Relaxed structures: I-42d CuInTe2(110) on F-43m ZnTe(110)

1 cell of CuInTe2(110) on 2 of ZnTe(110), with [1-11] along [1-1-2]; the film is strained by −1.9% and −2.0% in the plane and +1.7% along its normal. The learned potential PET-MAD placed the film on the substrate, for up to three pairs of terminations. DFT then relaxed up to 6 Å on each side of the interface, with the rest of the substrate held and the rest of the film rigid, and the same atoms of each slab alone.

The interface (11 Cu, 11 In, 40 Te and 18 Zn atoms), relaxed in r2SCAN+rVV10:
80
Lattice="4.303 6.0853 0 -4.303 6.0853 0 0 0 56" pbc="T T F"
Te -2.155 4.4 6.922
Te 2.148 4.4 6.922
Zn -0.005 5.62 7.65
Zn -0.005 11.705 7.65
Zn -2.153 3.059 9.183
Zn 2.15 3.059 9.183
Te -0.003 1.528 9.287
Te -0.003 7.613 9.287
Te -2.151 4.547 11.391
Te 2.152 4.547 11.391
Zn 0.001 6.075 11.434
Zn 0.001 12.16 11.434
Te 0 1.521 13.557
Zn -2.151 3.043 13.557
Zn 2.151 3.043 13.557
Te 0 7.607 13.557
Zn 0 0 15.708
Te -2.151 4.564 15.708
Te 2.151 4.564 15.708
Zn 0 6.085 15.708
Te 0 1.521 17.86
Zn -2.151 3.043 17.86
Zn 2.151 3.043 17.86
Te 0 7.607 17.86
Zn -0.004 0.005 20.01
Te -2.15 4.568 19.998
Te 2.155 4.561 20.007
Zn 0.009 6.085 20.002
Te -0.003 7.61 22.146
Zn 2.163 9.093 22.109
Te 0.015 1.516 22.163
Zn 2.151 3.075 22.179
Te -2.155 4.614 24.216
Zn 0.085 6.039 24.248
Zn 4.221 6.103 24.326
Te 2.163 4.497 24.363
Cu 2.098 3.026 26.44
Te -0.128 7.594 26.39
Te 0.172 1.366 26.548
In -2.044 2.992 26.516
Te 2.304 4.473 28.534
In 0.015 6.035 28.737
Cu 0.006 12.134 28.663
Te -2.291 4.478 28.871
Te -0.123 1.42 30.758
In -2.152 9.11 30.923
Cu 2.178 9.069 30.931
Te 0.149 7.533 31.093
Te -1.991 4.473 32.999
Cu 0.01 6.041 33.154
In 0.017 12.136 33.151
Te 2.018 4.485 33.309
Te -0.133 7.525 35.233
Cu -2.141 9.081 35.382
In 2.165 9.095 35.391
Te 0.157 1.433 35.54
Te 2.312 4.473 37.465
In 0.017 6.05 37.617
Cu 0.01 12.126 37.62
Te -2.285 4.485 37.775
Te -0.133 1.439 39.699
Cu 2.162 9.081 39.849
In -2.138 9.095 39.857
Te 0.157 7.518 40.007
Te -1.991 4.473 41.931
Cu 0.01 6.041 42.087
In 0.017 12.136 42.084
Te 2.018 4.485 42.241
Te -0.133 7.525 44.166
Cu -2.143 9.088 44.319
In 2.144 9.115 44.312
Te 0.134 1.449 44.489
Te 2.409 4.541 46.347
In 0.072 6.012 46.53
Te -2.305 4.546 46.654
Cu 0.052 0.206 46.767
In -2.334 8.519 48.09
Cu 2.153 8.599 48.109
Te 0.069 7.418 48.944
Te -0.235 1.255 49.087

The strained slab of I-42d CuInTe2(110) alone (11 Cu, 11 In and 22 Te atoms), relaxed in r2SCAN+rVV10:
44
Lattice="4.303 6.0853 0 -4.303 6.0853 0 0 0 36" pbc="T T F"
Te 0.252 1.253 6.551
Te -0.037 7.413 6.672
In 2.355 8.549 7.493
Cu -2.118 8.598 7.477
Cu -0.029 0.163 8.846
Te 2.319 4.523 8.949
In -0.047 6.009 9.082
Te -2.386 4.522 9.287
Te -0.1 1.435 11.112
In -2.114 9.116 11.31
Cu 2.17 9.063 11.313
Te 0.157 7.501 11.458
Te -1.989 4.474 13.378
Cu 0.012 6.042 13.533
In 0.019 12.136 13.53
Te 2.019 4.486 13.688
Te -0.132 7.526 15.612
Cu -2.139 9.082 15.762
In 2.167 9.096 15.77
Te 0.159 1.434 15.919
Te 2.314 4.474 17.844
In 0.019 6.051 17.996
Cu 0.012 12.127 17.999
Te -2.284 4.486 18.154
Te -0.132 1.44 20.078
In -2.136 9.096 20.236
Cu 2.163 9.082 20.228
Te 0.159 7.519 20.386
Te -1.989 4.474 22.31
Cu 0.012 6.042 22.466
In 0.019 12.136 22.463
Te 2.019 4.486 22.62
Te -0.132 7.526 24.545
Cu -2.141 9.089 24.699
In 2.146 9.116 24.692
Te 0.136 1.45 24.868
Te 2.411 4.542 26.726
In 0.073 6.013 26.909
Te -2.303 4.547 27.033
Cu 0.054 0.207 27.146
In -2.332 8.52 28.47
Cu 2.155 8.6 28.488
Te 0.071 7.419 29.323
Te -0.233 1.256 29.466
